Relaxed point defects in GaAlSb2 (P-4m2)

Each is one defect in a periodic cell, named by the atoms that it adds and removes. Nearby atoms may have rearranged, and its site needn't be the most stable one. Unless it was free, the lattice is the bulk crystal's, which may come from another functional.

One Sb vacancy (Al12Ga12Sb23, charge +3), relaxed in r2SCAN+rVV10:
47
Lattice="-4.338 -8.676 -6.1279 4.338 -8.676 6.1279 -8.676 4.338 6.1279" pbc="T T T"
Al -6.914 -6.517 -2.772
Sb -2.233 -13.019 -1.562
Sb -6.478 -8.734 -1.494
Sb -2.193 -8.74 -1.482
Sb -6.484 -4.294 -1.486
Sb -2.198 -4.269 -1.488
Ga -4.366 -12.96 0.009
Ga -8.675 -4.373 0.038
Ga -4.34 -8.646 0.061
Ga -4.34 -4.365 0.061
Sb -4.346 -10.832 1.528
Sb -8.655 -6.538 1.51
Sb -0.001 -6.506 1.521
Sb -8.664 -2.157 1.467
Sb -4.361 -2.187 1.537
Sb -0.007 -10.827 1.577
Sb -4.312 -6.508 1.56
Sb -0.015 -2.201 1.567
Al -6.536 -10.842 3.023
Al -10.814 -6.498 3.023
Al -2.208 -10.837 3.07
Al -6.498 -6.494 3.054
Al -2.142 -6.505 3.083
Al -6.52 -2.18 3.08
Al -2.21 -2.189 3.063
Al -10.438 -2.166 3.376
Sb -6.448 -13.004 4.562
Sb -6.444 -8.694 4.576
Sb -2.167 -8.68 4.595
Sb 2.097 -8.663 4.565
Sb -6.51 -4.35 4.598
Sb -2.164 -4.338 4.597
Sb -6.505 0.005 4.579
Ga -8.674 -8.259 5.818
Ga -8.68 3.908 5.805
Ga -0.033 -8.744 6.138
Ga -4.31 -8.631 6.136
Ga -8.653 -4.324 6.132
Ga -4.336 -4.33 6.097
Ga -8.651 -0.018 6.123
Ga -4.362 -0.018 6.121
Sb -4.314 -6.478 7.624
Sb 0.005 -6.515 7.56
Sb -4.339 -2.182 7.618
Al -6.462 -6.509 9.149
Al -6.486 -2.163 9.143
Al -2.151 -6.523 9.159

One Sb vacancy (Al12Ga12Sb23, charge -3), loosely relaxed in r2SCAN+rVV10:
47
Lattice="-4.338 -8.676 -6.1279 4.338 -8.676 6.1279 -8.676 4.338 6.1279" pbc="T T T"
Al -2.973 -6.718 -3.381
Al -5.732 -6.291 -3.335
Al -2.23 -10.89 -3.096
Sb -6.425 -8.53 -1.666
Sb -2.254 -4.459 -1.673
Sb -2.21 -8.672 -1.612
Sb -6.453 -4.33 -1.562
Sb -2.157 -13.024 -1.528
Ga -8.596 -8.659 -0.084
Ga -0.09 -4.309 -0.089
Ga -4.339 -8.718 -0.029
Ga -0.053 -8.726 -0.027
Ga -8.65 -4.305 -0.048
Ga -4.319 -4.302 0.001
Ga -12.66 -3.776 0.411
Ga -0.335 -13.592 0.481
Sb -0.023 -2.071 1.413
Sb -4.312 -10.852 1.536
Sb 0.04 -10.916 1.52
Sb -8.689 -6.507 1.493
Sb -4.378 -6.536 1.53
Sb -0.015 -6.511 1.477
Sb -4.375 -2.139 1.543
Sb -8.957 -2.197 1.575
Al -6.644 -2.192 3.015
Al -6.479 -10.842 3.097
Al -2.102 -10.789 3.089
Al 2.193 -10.786 3.136
Al -6.563 -6.626 3.124
Al -2.185 -6.5 3.054
Al 2.146 -6.521 3.072
Al -2.138 -2.119 3.057
Sb -6.488 -13.053 4.572
Sb -6.534 -4.372 4.577
Sb -2.178 -4.317 4.595
Sb -6.511 -0.021 4.573
Sb -2.162 -8.634 4.655
Sb 2.4 -8.61 4.728
Sb -6.724 -8.765 4.764
Ga -4.421 -8.72 6.125
Ga 0.11 -8.622 6.117
Ga 0.013 -4.38 6.126
Ga -4.354 -4.339 6.129
Sb -4.32 -2.148 7.633
Sb -4.293 -6.524 7.66
Sb 0.301 -6.499 7.714
Al -2.018 -6.524 9.135

One Sb vacancy (Al12Ga12Sb23, charge -1), relaxed in r2SCAN+rVV10:
47
Lattice="-4.338 -8.676 -6.1279 4.338 -8.676 6.1279 -8.676 4.338 6.1279" pbc="T T T"
Al -2.232 -10.838 -3.092
Al -2.964 -6.486 -3.101
Al -5.791 -6.502 -3.01
Sb -2.127 -13.043 -1.564
Sb -2.23 -8.65 -1.583
Sb -6.465 -8.658 -1.497
Sb -6.483 -4.352 -1.479
Sb -2.251 -4.33 -1.543
Ga -0.041 -8.752 -0.058
Ga 0 -16.822 0.016
Ga 0.027 -13.584 0.039
Ga -4.243 -13.078 0.022
Ga -4.315 -8.728 0.046
Ga -8.725 -4.286 -0.007
Ga -0.064 -4.245 -0.04
Ga -4.353 -4.26 0.074
Sb 0.056 -11.075 1.442
Sb -4.239 -10.891 1.539
Sb -8.722 -6.489 1.497
Sb -4.345 -6.512 1.537
Sb -0.043 -6.513 1.461
Sb -0.059 -1.939 1.453
Sb -9.065 -2.167 1.606
Sb -4.439 -2.121 1.62
Al -6.435 -10.853 3.016
Al -6.55 -6.52 3.043
Al 2.124 -6.512 3.002
Al -2.049 -10.882 3.086
Al -2.172 -6.524 3.083
Al -6.737 -2.151 3.056
Al -2.178 -2.146 3.093
Sb -6.53 -13.001 4.571
Sb -6.52 -8.707 4.578
Sb -2.127 -8.699 4.637
Sb 2.186 -8.661 4.573
Sb -6.522 -4.345 4.578
Sb -2.107 -4.348 4.619
Sb -6.533 0.022 4.598
Ga -4.354 -8.744 6.118
Ga -4.318 -4.342 6.104
Ga -4.333 0.007 6.11
Ga 0.055 -8.642 6.172
Sb -4.224 -6.533 7.62
Sb -4.318 -2.176 7.633
Sb 0.384 -6.513 7.757
Al -6.446 -6.517 9.147
Al -1.986 -6.505 9.149

One Sb vacancy (Al12Ga12Sb23, charge -2, atomic moments summing to 0.5 μB), loosely relaxed in r2SCAN+rVV10:
47
Lattice="-4.338 -8.676 -6.1279 4.338 -8.676 6.1279 -8.676 4.338 6.1279" pbc="T T T"
Al -3.51 -6.496 -3.904
Al -2.193 -10.911 -3.001
Al -6.038 -6.517 -3.012
Sb -2.334 -8.531 -1.773
Sb -2.325 -4.464 -1.761
Sb -6.531 -8.682 -1.478
Sb -6.491 -4.34 -1.479
Sb -1.967 -13.065 -1.376
Ga -0.144 -8.651 -0.145
Ga -0.151 -4.363 -0.142
Ga -4.224 -13.057 0.032
Ga -4.31 -8.707 -0.016
Ga -8.675 -4.262 0.014
Ga -4.297 -4.286 -0.01
Ga -12.77 -4.072 0.322
Sb -4.261 -10.856 1.539
Sb 0.069 -10.807 1.497
Sb -8.717 -6.492 1.512
Sb -4.323 -6.501 1.506
Sb 0.005 -6.51 1.502
Sb -0.018 -2.204 1.507
Sb -9.06 -2.159 1.605
Sb -4.399 -2.154 1.573
Al -6.517 -6.506 3.029
Al -6.702 -2.168 2.997
Al -2.075 -10.855 3.09
Al -6.445 -10.846 3.069
Al -2.158 -6.517 3.07
Al 2.186 -6.516 3.117
Al -2.178 -2.171 3.096
Sb -6.483 -13.027 4.596
Sb -6.456 -8.659 4.588
Sb -2.085 -8.677 4.638
Sb -2.11 -4.356 4.636
Sb -6.536 -4.328 4.575
Sb -6.552 -0.012 4.579
Sb 2.367 -8.636 4.762
Ga -4.29 -8.75 6.135
Ga -4.329 -4.347 6.125
Ga -4.378 -0.018 6.143
Ga 0.112 -8.654 6.165
Ga -8.396 -8.946 6.451
Sb -4.266 -6.53 7.647
Sb 0.269 -6.516 7.749
Sb -4.32 -2.187 7.676
Al -2.038 -6.51 9.162
Al -6.446 -6.441 9.242

One Sb vacancy (Al12Ga12Sb23, charge -4, atomic moments summing to 0.4 μB), relaxed in r2SCAN+rVV10:
47
Lattice="-4.338 -8.676 -6.1279 4.338 -8.676 6.1279 -8.676 4.338 6.1279" pbc="T T T"
Ga -4.137 -8.063 -5.621
Al -2.975 -6.594 -3.5
Al -5.754 -6.4 -3.428
Al -2.216 -10.896 -3.05
Sb -6.455 -8.55 -1.667
Sb -2.203 -8.595 -1.672
Sb -2.232 -4.457 -1.686
Sb -6.466 -4.392 -1.616
Sb -2.082 -13.03 -1.455
Ga -8.607 -8.673 -0.063
Ga -4.327 -8.709 -0.072
Ga -8.642 -4.309 -0.064
Ga -0.093 -4.301 -0.065
Ga -0.079 -8.716 -0.032
Ga -4.327 -4.305 -0.048
Ga -0.164 -13.657 0.578
Sb 0 -2.081 1.445
Sb 0.029 -10.919 1.497
Sb -4.32 -10.842 1.522
Sb -8.688 -6.506 1.501
Sb -4.367 -6.527 1.501
Sb 0.004 -6.505 1.491
Sb -4.352 -2.149 1.519
Sb -8.901 -2.204 1.57
Al -2.181 -6.509 3.045
Al -6.606 -2.183 3.005
Al -6.475 -10.85 3.112
Al -2.11 -10.821 3.074
Al 2.155 -10.778 3.137
Al -6.538 -6.611 3.103
Al 2.151 -6.503 3.105
Al -2.129 -2.143 3.057
Sb -6.552 -13.03 4.642
Sb -2.17 -8.654 4.633
Sb -6.535 -4.363 4.577
Sb -2.172 -4.334 4.602
Sb -6.514 -0.015 4.58
Sb -6.683 -8.74 4.739
Sb 2.366 -8.613 4.729
Ga -4.403 -8.729 6.126
Ga 0.079 -8.61 6.116
Ga 0.034 -4.384 6.13
Ga -4.357 -4.35 6.137
Sb -4.318 -6.53 7.674
Sb 0.236 -6.499 7.732
Sb -4.323 -2.162 7.654
Al -2.062 -6.486 9.172

One Ga vacancy (Al12Ga11Sb24, charge -3), relaxed in r2SCAN+rVV10:
47
Lattice="-4.338 -8.676 -6.1279 4.338 -8.676 6.1279 -8.676 4.338 6.1279" pbc="T T T"
Al -2.289 -10.888 -3.124
Al -6.388 -6.472 -3.129
Al -2.29 -6.454 -3.11
Sb -6.501 -8.672 -1.573
Sb -2.177 -8.674 -1.592
Sb -2.145 -13.032 -1.539
Sb -6.518 -4.34 -1.518
Sb -2.133 -4.313 -1.528
Ga -8.78 -4.332 -0.092
Ga -4.332 -8.686 -0.026
Ga -0.041 -8.678 -0.008
Ga -4.319 -4.307 -0.013
Ga -0.017 -13.099 0.098
Ga 0.001 -4.255 0.095
Sb 0.002 -1.951 1.35
Sb 0.009 -15.401 1.358
Sb -4.348 -10.853 1.518
Sb 0.019 -10.846 1.518
Sb -8.713 -6.493 1.51
Sb -4.346 -6.506 1.511
Sb 0.015 -6.51 1.52
Sb -8.713 -2.191 1.533
Sb -4.31 -2.141 1.524
Al -6.508 -2.15 3.048
Al -2.053 -2.193 3.002
Al -6.493 -10.956 3.126
Al -2.161 -10.845 3.06
Al 2.152 -10.732 3.141
Al 2.151 -6.622 3.141
Al -6.535 -6.526 3.059
Al -2.166 -6.517 3.065
Sb -6.543 -8.703 4.601
Sb -2.174 -8.681 4.621
Sb -6.515 -4.336 4.596
Sb -2.177 -4.335 4.604
Sb -6.525 0.02 4.598
Sb -6.754 -13.021 4.761
Sb 2.429 -8.678 4.781
Ga 0.105 -8.669 6.035
Ga -4.366 -8.681 6.144
Ga 0.021 -4.376 6.128
Ga -4.332 -0.005 6.115
Ga -4.343 -4.351 6.16
Sb -4.337 -6.52 7.696
Sb 0.023 -6.542 7.664
Sb -4.342 -2.167 7.68
Al -2.13 -6.404 9.247

One Ga vacancy (Al12Ga11Sb24, charge -2, atomic moments summing to 0.5 μB), relaxed in r2SCAN+rVV10:
47
Lattice="-4.338 -8.676 -6.1279 4.338 -8.676 6.1279 -8.676 4.338 6.1279" pbc="T T T"
Al -2.255 -10.871 -3.115
Al -6.441 -6.497 -3.111
Al -2.231 -6.482 -3.102
Sb -2.168 -13.046 -1.558
Sb -2.17 -8.681 -1.564
Sb -6.517 -8.678 -1.546
Sb -6.506 -4.337 -1.526
Sb -2.151 -4.301 -1.54
Ga -8.77 -4.339 -0.111
Ga -0.017 -13.103 0.019
Ga -4.338 -8.685 -0.02
Ga -0.018 -8.684 -0.015
Ga -4.323 -4.31 -0.01
Ga -0.004 -4.253 0.048
Sb 0.006 -15.359 1.424
Sb -0.003 -1.962 1.4
Sb -4.349 -10.855 1.516
Sb 0.021 -10.87 1.516
Sb -8.703 -6.486 1.509
Sb -4.347 -6.505 1.511
Sb 0.013 -6.502 1.516
Sb -8.689 -2.191 1.515
Sb -4.32 -2.137 1.522
Al -2.163 -10.848 3.048
Al -2.086 -2.183 3.019
Al -6.508 -2.149 3.05
Al -6.489 -10.969 3.122
Al 2.158 -10.722 3.125
Al 2.151 -6.636 3.123
Al -6.531 -6.519 3.055
Al -2.168 -6.517 3.057
Sb -6.524 -8.707 4.588
Sb -2.174 -8.683 4.613
Sb -6.502 -4.335 4.597
Sb -2.169 -4.343 4.602
Sb -6.519 0.03 4.598
Sb -6.768 -13.009 4.796
Sb 2.424 -8.675 4.802
Ga 0.09 -8.672 6.03
Ga -4.357 -8.673 6.138
Ga 0.018 -4.371 6.129
Ga -4.344 -0.009 6.135
Ga -4.331 -4.346 6.153
Sb -4.332 -6.512 7.696
Sb -0.001 -6.54 7.66
Sb -4.338 -2.175 7.686
Al -2.141 -6.388 9.254

One Al vacancy (Al11Ga12Sb24, charge -3), relaxed in r2SCAN+rVV10:
47
Lattice="-4.338 -8.676 -6.1279 4.338 -8.676 6.1279 -8.676 4.338 6.1279" pbc="T T T"
Ga -4.354 -8.558 -6.022
Al -6.416 -6.493 -3.14
Al -2.169 -10.78 -2.975
Sb -2.169 -8.436 -1.745
Sb -2.172 -4.568 -1.733
Sb -2.151 -13.02 -1.521
Sb -6.49 -8.647 -1.531
Sb -6.502 -4.357 -1.518
Ga -4.22 -8.69 -0.089
Ga -0.128 -8.712 -0.083
Ga -4.23 -4.305 -0.092
Ga -0.132 -4.29 -0.072
Ga -4.334 -13.015 0.002
Ga -8.68 -8.654 -0.012
Ga -0.017 -13.127 0.106
Ga -8.643 -4.227 0.083
Sb -4.34 -10.83 1.521
Sb 0.022 -10.847 1.516
Sb -8.691 -6.489 1.53
Sb -4.337 -6.502 1.47
Sb -0.013 -6.504 1.454
Sb -4.345 -2.174 1.52
Sb 0.03 -2.159 1.522
Sb 0.271 -15.181 1.741
Sb -8.937 -2.175 1.724
Al -2.171 -6.512 3.032
Al 2.13 -6.504 3.048
Al -6.593 -2.16 2.977
Al -2.15 -10.862 3.066
Al -6.504 -10.848 3.097
Al -6.494 -6.516 3.058
Al -2.157 -2.142 3.052
Al 2.155 -10.906 3.156
Sb -6.513 -8.672 4.639
Sb -2.188 -8.673 4.603
Sb 2.191 -8.663 4.605
Sb -6.538 -4.319 4.582
Sb -2.18 -4.335 4.591
Sb -6.538 -0.018 4.602
Sb -6.505 -13.012 4.655
Ga 0.005 -8.674 6.12
Ga -4.367 -4.355 6.129
Ga -4.33 -8.791 6.215
Sb -4.365 -6.528 7.662
Sb -0.002 -6.507 7.67
Sb -4.339 -2.165 7.651
Al -2.187 -6.495 9.217

One Al vacancy (Al11Ga12Sb24, charge -2, atomic moments summing to 0.5 μB), relaxed in r2SCAN+rVV10:
47
Lattice="-4.338 -8.676 -6.1279 4.338 -8.676 6.1279 -8.676 4.338 6.1279" pbc="T T T"
Al -6.429 -6.495 -3.15
Al -2.17 -10.76 -3.026
Sb -2.175 -8.426 -1.694
Sb -2.173 -4.553 -1.67
Sb -2.155 -12.998 -1.526
Sb -6.499 -8.642 -1.535
Sb -6.512 -4.359 -1.519
Ga -4.252 -8.683 -0.074
Ga -0.101 -8.694 -0.071
Ga -4.264 -4.328 -0.068
Ga -0.087 -4.319 -0.059
Ga -8.68 -8.658 -0.015
Ga -0.01 -17.224 0.082
Ga -0.021 -13.133 0.084
Ga -8.643 -4.219 0.084
Sb 0.004 -10.859 1.499
Sb -4.335 -10.836 1.517
Sb -8.681 -6.483 1.526
Sb -4.352 -6.51 1.496
Sb -0.006 -6.51 1.486
Sb -4.336 -2.169 1.516
Sb 0.014 -2.145 1.507
Sb 0.262 -15.176 1.747
Sb -8.947 -2.17 1.745
Al -2.178 -6.513 3.041
Al 2.149 -6.504 3.048
Al -6.588 -2.168 2.962
Al -2.152 -10.861 3.065
Al 2.16 -10.917 3.089
Al -6.497 -10.843 3.092
Al -6.505 -6.517 3.078
Al -2.159 -2.147 3.053
Sb -6.509 -8.679 4.648
Sb -2.19 -8.677 4.603
Sb 2.191 -8.688 4.604
Sb -6.532 -4.312 4.588
Sb -2.182 -4.336 4.593
Sb -6.524 -0.021 4.593
Sb -6.496 -13.008 4.656
Ga 0.003 -8.675 6.109
Ga -4.364 -4.346 6.127
Ga 0.001 -4.338 6.119
Ga -4.326 -8.801 6.211
Sb -4.347 -6.531 7.649
Sb -0.006 -6.508 7.662
Sb -4.331 -2.162 7.653
Al -2.182 -6.493 9.215

One interstitial Sb atom (Al12Ga12Sb25, charge +1), relaxed in r2SCAN+rVV10:
49
Lattice="-4.338 -8.676 -6.1279 4.338 -8.676 6.1279 -8.676 4.338 6.1279" pbc="T T T"
Sb -4.303 -7.9 -3.941
Al -2.229 -10.882 -3.077
Al -6.631 -6.513 -2.958
Sb -2.169 -4.298 -1.556
Sb -2.184 -13.039 -1.547
Sb -6.609 -8.736 -1.483
Sb -2.166 -8.704 -1.51
Sb -6.59 -4.294 -1.482
Ga -4.382 -8.664 -0.012
Ga -8.738 -4.347 0.039
Ga -4.358 -4.35 -0.031
Sb -0.026 -10.667 1.437
Sb -0.031 -2.349 1.446
Sb -4.334 -10.836 1.488
Sb -8.733 -6.515 1.536
Sb -4.34 -6.494 1.491
Sb 0.003 -6.498 1.515
Sb -4.327 -2.187 1.477
Sb -8.648 -2.134 1.456
Sb 0.04 -13.782 2.191
Al -6.508 -10.833 3.009
Al -2.175 -10.823 3.036
Al -6.514 -6.465 2.998
Al -2.179 -6.505 3.041
Al -6.483 -2.161 3.012
Al -2.178 -2.202 3.034
Al -10.681 -2.18 3.095
Sb -6.455 -13.014 4.509
Sb -6.428 -8.641 4.493
Sb -6.481 -4.316 4.546
Sb -6.492 -0.004 4.544
Sb -2.146 -8.669 4.574
Sb 2.145 -8.699 4.561
Sb -2.158 -4.345 4.583
Ga -8.607 -8.46 5.906
Ga 0.012 -8.701 6.108
Ga -4.313 -8.636 6.079
Ga -4.331 -4.337 6.096
Ga 0.003 -4.333 6.116
Ga -8.616 -4.207 6.067
Ga -8.632 -0.12 6.053
Ga -4.422 -0.021 6.184
Sb -4.336 -6.497 7.612
Sb 0.022 -6.524 7.591
Sb -4.357 -2.204 7.648
Al -6.523 -6.479 9.111
Al -2.145 -6.518 9.133
Al -6.505 -2.191 9.187
Ga -4.301 -4.556 12.038

One interstitial Sb atom (Al12Ga12Sb25, charge -1), relaxed in r2SCAN+rVV10:
49
Lattice="-4.338 -8.676 -6.1279 4.338 -8.676 6.1279 -8.676 4.338 6.1279" pbc="T T T"
Sb -4.318 -9.367 -4.116
Al -2.239 -10.772 -3.093
Al -6.439 -6.507 -3.064
Sb -2.219 -4.383 -1.617
Sb -2.098 -12.897 -1.46
Sb -6.544 -8.658 -1.462
Sb -2.075 -8.656 -1.47
Sb -6.473 -4.32 -1.532
Ga -4.311 -12.96 0.016
Ga -4.294 -8.612 -0.016
Ga -8.637 -4.297 0.001
Ga -4.304 -4.326 0
Ga -8.666 -8.617 0.099
Sb 0.026 -14.961 1.439
Sb -4.307 -10.767 1.517
Sb -0.01 -6.647 1.483
Sb -4.321 -6.469 1.534
Sb -4.252 -2.153 1.488
Sb -8.635 -2.144 1.527
Sb 0.043 -10.797 1.583
Sb -8.724 -6.429 1.556
Sb 0.006 -3.56 2.018
Al -6.477 -10.748 3.028
Al -10.852 -2.222 3.01
Al -6.419 -2.16 3.036
Al -2.16 -10.801 3.091
Al 2.196 -10.821 3.115
Al -6.502 -6.44 3.052
Al -2.148 -6.44 3.091
Al 2.102 -6.369 3.085
Al -2.111 -2.15 3.062
Sb -6.405 -12.94 4.501
Sb 2.127 -8.583 4.533
Sb -6.469 -8.6 4.591
Sb -2.146 -8.625 4.623
Sb -6.451 -4.305 4.62
Sb -6.409 0.015 4.551
Sb -2.22 -4.29 4.698
Ga -8.647 -12.691 5.819
Ga -8.679 -0.258 5.837
Ga -4.317 -8.645 6.141
Ga -8.614 -8.486 6.126
Ga -8.612 -4.42 6.13
Ga 0.034 -8.631 6.152
Ga -4.34 -4.323 6.245
Sb -4.333 -6.511 7.708
Sb 0.056 -6.46 7.654
Sb -4.378 -2.122 7.719
Al -2.121 -6.482 9.173

One interstitial Sb atom (Al12Ga12Sb25, charge -3), loosely relaxed in r2SCAN+rVV10:
49
Lattice="-4.338 -8.676 -6.1279 4.338 -8.676 6.1279 -8.676 4.338 6.1279" pbc="T T T"
Al -2.221 -6.474 -3.057
Al -6.944 -6.464 -2.746
Sb -2.146 -8.685 -1.568
Sb -2.121 -13.121 -1.5
Sb -6.508 -8.738 -1.463
Sb -2.086 -4.33 -1.475
Sb -6.808 -4.213 -1.208
Ga -4.369 -4.368 -0.094
Ga -4.284 -8.745 0.014
Ga -8.612 -8.652 0.163
Ga -9.042 -3.836 0.463
Sb 0.01 -10.807 1.377
Sb -4.338 -10.926 1.55
Sb -4.275 -6.529 1.469
Sb 0.079 -6.491 1.48
Sb -8.645 -6.394 1.478
Sb -4.23 -2.226 1.486
Sb 0.11 -2.246 1.58
Sb -8.505 -1.519 1.911
Sb -0.402 -14.136 2.512
Al -2.1 -11.029 3.032
Al -6.464 -6.521 2.979
Al -2.097 -6.529 3.007
Al -10.712 -6.588 3.113
Al -2.095 -2.178 3.051
Al -6.306 -2.143 3.1
Al -6.514 -11.095 3.153
Sb -6.29 -13.469 4.334
Sb -6.491 -8.728 4.435
Sb -2.087 -8.75 4.459
Sb 2.247 -8.836 4.472
Sb -6.451 -4.359 4.522
Sb -2.121 -4.364 4.563
Sb -6.357 -0.038 4.68
Ga -8.519 3.903 5.809
Ga -4.301 -8.684 5.912
Ga 0.095 -8.811 6.007
Ga -8.597 -8.774 6.136
Ga 0.027 -4.41 6.14
Ga -8.622 -4.273 6.062
Ga -4.311 -4.299 6.077
Ga -8.577 0.015 6.135
Sb -7.353 -11.342 6.693
Sb -4.405 -6.536 7.429
Sb -0.024 -6.679 7.523
Sb -4.284 -2.231 7.667
Al -2.269 -6.842 8.91
Al -6.508 -6.633 9.051
Al -6.452 -2.254 9.185

One interstitial Sb atom (Al12Ga12Sb25, charge -2, atomic moments summing to 0.4 μB), loosely relaxed in r2SCAN+rVV10:
49
Lattice="-4.338 -8.676 -6.1279 4.338 -8.676 6.1279 -8.676 4.338 6.1279" pbc="T T T"
Al -6.84 -6.531 -2.813
Sb -2.12 -8.66 -1.567
Sb -2.138 -13.095 -1.494
Sb -6.485 -8.773 -1.487
Sb -2.064 -4.321 -1.485
Sb -6.78 -4.294 -1.28
Ga -4.36 -4.375 -0.098
Ga -4.266 -8.724 -0.015
Ga -8.596 -8.683 0.103
Ga -9.042 -4.17 0.268
Sb -0.001 -10.788 1.394
Sb -4.319 -10.886 1.525
Sb -8.633 -6.488 1.543
Sb -4.268 -6.525 1.457
Sb 0.063 -6.477 1.496
Sb -4.241 -2.23 1.482
Sb 0.1 -2.22 1.588
Sb -8.515 -1.963 1.68
Sb -0.324 -14.122 2.503
Al -2.113 -6.551 3.028
Al -6.413 -6.462 3.011
Al -2.124 -11 3.051
Al -6.49 -10.911 3.096
Al -10.745 -6.562 3.133
Al -2.11 -2.223 3.053
Al -10.836 -2.129 3.053
Al -6.322 -2.111 3.099
Sb -6.419 -13.268 4.314
Sb -2.122 -8.759 4.515
Sb 2.183 -8.811 4.453
Sb -6.451 -8.642 4.503
Sb -2.131 -4.391 4.584
Sb -6.43 -4.311 4.563
Sb -6.398 -0.005 4.673
Ga -8.644 3.939 5.837
Ga 0.07 -8.808 6.018
Ga -4.287 -8.705 6.042
Ga -8.614 -8.726 6.116
Ga 0.023 -4.387 6.147
Ga -8.615 -4.252 6.084
Ga -4.292 -4.344 6.132
Ga -8.599 0.039 6.169
Sb -7.485 -11.308 6.684
Sb 0.026 -6.659 7.518
Sb -4.348 -6.564 7.542
Sb -4.303 -2.215 7.67
Al -2.145 -6.749 8.99
Al -6.519 -6.619 9.065
Al -6.47 -2.22 9.191

Sb in place of one Al atom (Al23Ga24Sb49, charge +2), relaxed in r2SCAN+rVV10:
96
Lattice="8.676 0 -12.2557 4.338 13.014 -6.1279 8.676 4.338 12.2557" pbc="T T T"
Sb 10.841 8.67 -13.784
Sb 10.822 12.998 -13.783
Sb 15.18 12.875 -13.671
Ga 13.006 8.68 -12.275
Ga 12.934 13.025 -12.217
Sb 8.541 2.171 -10.849
Sb 8.661 6.526 -10.736
Sb 13.03 6.523 -10.733
Sb 8.68 10.846 -10.738
Sb 13.02 10.837 -10.731
Sb 17.353 15.184 -10.706
Sb 10.849 2.168 -9.194
Al 10.844 6.553 -9.242
Al 10.842 10.836 -9.2
Al 15.187 10.844 -9.19
Al 15.183 15.176 -9.168
Sb 6.486 4.353 -7.656
Sb 6.502 8.677 -7.654
Sb 6.502 13.006 -7.681
Sb 10.86 13.011 -7.65
Sb 10.848 8.679 -7.64
Sb 15.189 8.679 -7.65
Sb 15.186 13.005 -7.644
Sb 10.842 4.48 -7.536
Ga 8.662 12.934 -6.179
Ga 8.597 4.331 -6.088
Ga 13.086 4.328 -6.084
Ga 8.667 8.662 -6.144
Ga 13.027 8.678 -6.135
Ga 13.024 13.002 -6.121
Ga 17.354 13.007 -6.125
Sb 4.337 2.172 -4.613
Sb 8.674 2.175 -4.579
Sb 4.341 6.509 -4.61
Sb 8.68 6.52 -4.595
Sb 13.013 6.523 -4.6
Sb 4.32 10.831 -4.609
Sb 8.693 10.827 -4.607
Sb 13.021 10.841 -4.605
Sb 17.351 10.843 -4.61
Sb 13.017 15.182 -4.612
Sb 17.345 15.18 -4.608
Al 6.486 2.165 -3.06
Al 6.5 6.507 -3.068
Al 10.849 6.497 -3.058
Al 15.194 6.5 -3.072
Al 6.506 10.794 -3.121
Al 10.86 10.824 -3.067
Al 15.19 10.846 -3.071
Al 15.184 15.177 -3.06
Al 19.505 15.168 -3.069
Al 10.895 15.175 -3.014
Sb 2.165 4.338 -1.554
Sb 6.52 4.338 -1.523
Sb 10.845 4.339 -1.515
Sb 15.164 4.338 -1.53
Sb 6.515 8.678 -1.512
Sb 10.851 8.668 -1.522
Sb 15.168 8.672 -1.536
Sb 10.865 12.991 -1.523
Sb 15.18 13.009 -1.527
Ga 17.357 8.748 -0.053
Ga 8.682 4.341 0.009
Ga 13.01 4.327 0.008
Ga 4.322 4.406 -0.048
Ga 8.691 8.669 -0.003
Ga 13.015 8.679 0.001
Ga 8.748 13.018 0.04
Ga 13.03 13.013 0.006
Ga 17.35 13.024 -0.017
Sb 4.478 2.164 1.407
Sb 8.688 6.511 1.525
Sb 13.014 6.509 1.513
Sb 8.679 10.834 1.527
Sb 13.01 10.847 1.518
Sb 13.013 15.185 1.518
Al 15.186 15.163 3.044
Al 6.523 6.519 3.061
Al 10.852 6.503 3.069
Al 15.135 6.504 3.11
Al 10.853 10.844 3.066
Al 15.171 10.853 3.057
Al 10.863 15.168 3.072
Sb 10.843 4.335 4.6
Sb 6.522 4.353 4.601
Sb 10.843 8.675 4.597
Sb 10.84 13.009 4.61
Ga 8.689 4.335 6.132
Ga 12.995 4.335 6.132
Ga 8.683 8.677 6.122
Ga 12.994 8.676 6.129
Ga 13.011 12.998 6.115
Ga 13.017 17.278 6.078
Sb 8.673 6.512 7.641
Al 10.842 6.501 9.168
Al 10.845 10.853 9.171
